Relaxed structures: P-42m AgIn5Se8(001) on Fd-3m Si(100)

4 cells of AgIn5Se8(001) on 9 of Si(100), with [100] along [011]; the film is strained by −0.8% and −0.8% in the plane and +1.3% along its normal. The learned potential PET-MAD placed the film on the substrate, for up to three pairs of terminations. DFT then relaxed up to 6 Å on each side of the interface, with the rest of the substrate held and the rest of the film rigid, and the same atoms of each slab alone.

The strained slab of P-42m AgIn5Se8(001) alone (8 Ag, 40 In and 64 Se atoms), relaxed in r2SCAN+rVV10:
112
Lattice="11.5209 0 0 0 11.5209 0 0 0 34.56" pbc="T T F"
Ag 2.372 2.327 6.587
Ag 8.133 2.327 6.587
Se 0.946 6.662 6.734
Se 6.706 6.662 6.734
Se 3.807 9.507 6.733
Se 9.567 9.507 6.733
Se 0.65 0.592 6.794
Se 6.411 0.592 6.794
Se 4.103 4.056 6.796
Se 9.864 4.056 6.796
In 5.256 2.325 8.349
In 11.017 2.325 8.349
In 2.362 5.317 8.309
In 8.122 5.317 8.309
In 5.258 8.088 8.253
In 11.018 8.088 8.253
In 2.396 10.861 8.308
In 8.156 10.861 8.308
Se 3.643 1.012 9.995
Se 9.404 1.012 9.995
Se 1.111 3.644 9.993
Se 6.872 3.644 9.993
Se 3.707 6.815 10.02
Se 9.467 6.815 10.02
Se 1.051 9.361 10.019
Se 6.811 9.361 10.019
In 5.258 5.207 11.338
In 11.018 5.207 11.338
In 5.258 10.968 11.338
In 11.018 10.968 11.338
Se 1.079 1.027 12.672
Se 6.84 1.027 12.672
Se 3.676 3.626 12.671
Se 9.437 3.626 12.671
Se 1.079 6.787 12.672
Se 6.84 6.787 12.672
Se 3.676 9.387 12.671
Se 9.437 9.387 12.671
In 5.258 2.327 14.365
In 11.018 2.327 14.365
In 2.378 5.207 14.368
In 8.139 5.207 14.368
In 5.258 8.088 14.365
In 11.018 8.088 14.365
In 2.378 10.967 14.368
In 8.139 10.967 14.368
Se 3.967 0.74 15.897
Se 9.727 0.74 15.897
Se 0.789 3.914 15.896
Se 6.55 3.914 15.896
Se 3.967 6.501 15.897
Se 9.727 6.501 15.897
Se 0.789 9.674 15.896
Se 6.55 9.674 15.896
Ag 2.379 2.329 17.277
Ag 8.14 2.329 17.277
Ag 2.379 8.089 17.277
Ag 8.14 8.089 17.277
Se 0.795 0.745 18.669
Se 6.556 0.745 18.669
Se 3.961 3.908 18.676
Se 9.721 3.908 18.676
Se 0.795 6.505 18.669
Se 6.556 6.505 18.669
Se 3.961 9.668 18.676
Se 9.721 9.668 18.676
In 5.26 2.325 20.204
In 11.02 2.325 20.204
In 2.375 5.207 20.202
In 8.136 5.207 20.202
In 5.26 8.085 20.204
In 11.02 8.085 20.204
In 2.375 10.967 20.202
In 8.136 10.967 20.202
Se 3.673 1.028 21.895
Se 9.434 1.028 21.895
Se 1.082 3.624 21.899
Se 6.843 3.624 21.899
Se 3.673 6.789 21.895
Se 9.434 6.789 21.895
Se 1.082 9.385 21.899
Se 6.843 9.385 21.899
In 5.258 5.207 23.226
In 11.018 5.207 23.226
In 5.258 10.968 23.226
In 11.018 10.968 23.226
Se 1.052 1.05 24.545
Se 6.813 1.05 24.545
Se 3.709 3.6 24.547
Se 9.469 3.6 24.547
Se 1.115 6.769 24.569
Se 6.875 6.769 24.569
Se 3.646 9.402 24.569
Se 9.406 9.402 24.569
In 5.262 8.089 26.213
In 11.023 8.089 26.213
In 5.265 2.33 26.312
In 11.025 2.33 26.312
In 2.368 5.103 26.259
In 8.128 5.103 26.259
In 2.396 11.074 26.257
In 8.156 11.074 26.257
Se 3.817 0.901 27.828
Se 9.578 0.901 27.828
Se 0.958 3.746 27.835
Se 6.718 3.746 27.835
Se 4.113 6.358 27.771
Se 9.874 6.358 27.771
Se 0.653 9.816 27.772
Se 6.413 9.816 27.772
Ag 2.381 8.084 27.973
Ag 8.142 8.084 27.973
